Relaxed structures: Fm-3m NaI(100) on Fm-3m MnO(100)

2 cells of NaI(100) on 2 of MnO(100), with [010] along [01-1]; the film is strained by −1.5% and −3.5% in the plane and +1.3% along its normal. The learned potential PET-MAD placed the film on the substrate, for up to three pairs of terminations. DFT then relaxed up to 6 Å on each side of the interface, with the rest of the substrate held and the rest of the film rigid, and the same atoms of each slab alone.

The interface (12 I, 36 Mn, 12 Na and 36 O atoms), relaxed in r2SCAN+rVV10:
96
Lattice="0 6.158 0 -6.2823 0 0 0 0 50.4" pbc="T T F"
O -4.712 1.037 6.612
O -1.571 1.037 6.612
Mn -3.141 2.577 6.612
Mn 0 2.577 6.612
O -4.712 4.116 6.612
O -1.571 4.116 6.612
Mn -3.141 5.656 6.612
Mn 0 5.656 6.612
Mn -4.712 1.1 8.811
Mn -1.571 1.1 8.811
O -3.141 2.639 8.811
O 0 2.639 8.811
Mn -4.712 4.179 8.811
Mn -1.571 4.179 8.811
O -3.141 5.718 8.811
O 0 5.718 8.811
O -4.712 1.163 11.009
O -1.571 1.163 11.009
Mn -3.141 2.702 11.009
Mn 0 2.702 11.009
O -4.712 4.242 11.009
O -1.571 4.242 11.009
Mn -3.141 5.781 11.009
Mn 0 5.781 11.009
Mn -4.712 1.226 13.207
Mn -1.571 1.226 13.207
O -3.141 2.765 13.207
O 0 2.765 13.207
Mn -4.712 4.304 13.207
Mn -1.571 4.304 13.207
O -3.141 5.844 13.207
O 0 5.844 13.207
O -4.712 1.288 15.406
O -1.571 1.288 15.406
Mn -3.141 2.828 15.406
Mn 0 2.828 15.406
O -4.712 4.367 15.406
O -1.571 4.367 15.406
Mn -3.141 5.907 15.406
Mn 0 5.907 15.406
Mn -4.712 1.351 17.604
Mn -1.571 1.351 17.604
O -3.141 2.891 17.604
O 0 2.891 17.604
Mn -4.712 4.43 17.604
Mn -1.571 4.43 17.604
O -3.141 5.97 17.604
O 0 5.97 17.604
O -4.711 1.414 19.808
O -1.572 1.414 19.808
Mn -3.141 2.953 19.806
Mn 0 2.954 19.812
O -4.713 4.493 19.808
O -1.57 4.493 19.808
Mn -3.141 6.033 19.812
Mn 0 6.032 19.806
Mn -4.715 1.476 22.016
Mn -1.568 1.476 22.016
O -3.142 3.019 22.012
O -0.001 3.014 22.006
Mn -4.709 4.554 22.016
Mn -1.574 4.555 22.015
O -3.142 6.093 22.006
O 0 6.098 22.012
Mn 0 0.012 24.144
Mn -3.141 3.091 24.144
Mn -3.142 0.012 24.233
O -4.712 1.534 24.192
O -1.572 1.532 24.192
Mn -0.001 3.091 24.233
O -4.713 4.611 24.191
O -1.571 4.613 24.192
I -0.052 3.053 27.496
I -3.195 6.129 27.496
Na -3.196 3.049 27.673
Na -0.059 6.132 27.673
I -3.182 3.047 30.843
Na -0.04 3.046 30.798
Na -3.183 6.126 30.798
I -0.042 6.125 30.843
Na -3.183 3.045 34.064
I -0.042 3.045 34.064
I -3.183 6.124 34.064
Na -0.042 6.124 34.064
I -3.183 3.045 37.297
Na -0.042 3.045 37.297
Na -3.183 6.124 37.297
I -0.042 6.124 37.297
I -0.036 3.048 40.481
I -3.178 6.127 40.481
Na -3.172 3.049 40.555
Na -0.031 6.128 40.555
Na -0.033 3.051 43.6
Na -3.174 6.13 43.6
I -3.174 3.05 43.804
I -0.033 6.13 43.804

The strained slab of Fm-3m NaI(100) alone (12 I and 12 Na atoms), relaxed in r2SCAN+rVV10:
24
Lattice="0 6.158 0 -6.2823 0 0 0 0 30.24" pbc="T T F"
I -0.039 3.05 7.003
I -3.176 6.13 6.997
Na -3.191 3.057 7.202
Na -0.033 6.133 7.2
Na -0.039 3.047 10.245
Na -3.183 6.126 10.242
I -3.179 3.047 10.317
I -0.038 6.125 10.319
Na -3.184 3.043 13.503
I -0.042 3.043 13.503
I -3.184 6.122 13.503
Na -0.042 6.122 13.503
I -3.184 3.043 16.736
Na -0.042 3.043 16.736
Na -3.184 6.122 16.736
I -0.042 6.122 16.736
I -0.037 3.046 19.921
I -3.178 6.125 19.921
Na -3.173 3.047 19.994
Na -0.032 6.126 19.994
Na -0.033 3.05 23.039
Na -3.174 6.128 23.039
I -3.174 3.049 23.244
I -0.033 6.128 23.244
